Relaxed structures: ZnTe/MgS on MgS0.3125Se0.6875(110)

Each layer is strained to the substrate's lattice, and an alloy is one quasirandom cell.

Bulk ZnTe, strained in its (110) plane (ZnTe), relaxed in r2SCAN+rVV10:
{"group": "Imm2", "cell": {"a": 4.132, "b": 4.446, "c": 5.844}, "sites": [["Te", "2a", 0, 0, 0.2429], ["Zn", "2b", 0, 0.5, 0.0071]]}

Bulk MgS, strained in its (110) plane (MgS), relaxed in r2SCAN+rVV10:
{"group": "Imm2", "cell": {"a": 3.88, "b": 4.132, "c": 5.844}, "sites": [["Mg", "2b", 0, 0.5, 0.2555], ["S", "2a", 0, 0, 0.4945]]}

A superlattice of the two layers (8 Mg, 8 S, 8 Te and 8 Zn atoms), relaxed in r2SCAN:
32
Lattice="4.1323 0 0 0 5.844 0 0 0 33.3031" pbc="T T T"
Zn 4.131 0.186 1.035
Te 2.065 4.458 1.123
Te 4.131 1.553 3.291
Zn 2.065 3.11 3.356
Zn 4.132 0.184 5.523
Te 2.066 4.483 5.569
Te 0 1.557 7.758
Zn 2.066 3.102 7.791
Zn 0.001 0.18 9.981
Te 2.067 4.478 10.016
Te 0.001 1.559 12.206
Zn 2.068 3.105 12.252
Zn 0.001 0.187 14.422
Te 2.068 4.473 14.488
Te 0.001 1.534 16.658
Zn 2.067 3.107 16.747
S 2.067 4.311 18.768
Mg 0.001 5.653 18.829
S 0 1.359 20.729
Mg 2.066 2.742 20.675
S 2.066 4.272 22.62
Mg 0 5.674 22.658
S 0 1.355 24.59
Mg 2.066 2.757 24.564
S 2.066 4.277 26.502
Mg 0 5.679 26.528
Mg 2.066 2.752 28.433
S 4.132 1.351 28.472
S 2.066 4.282 30.361
Mg 4.132 5.664 30.415
S 4.131 1.39 32.32
Mg 2.065 2.731 32.259
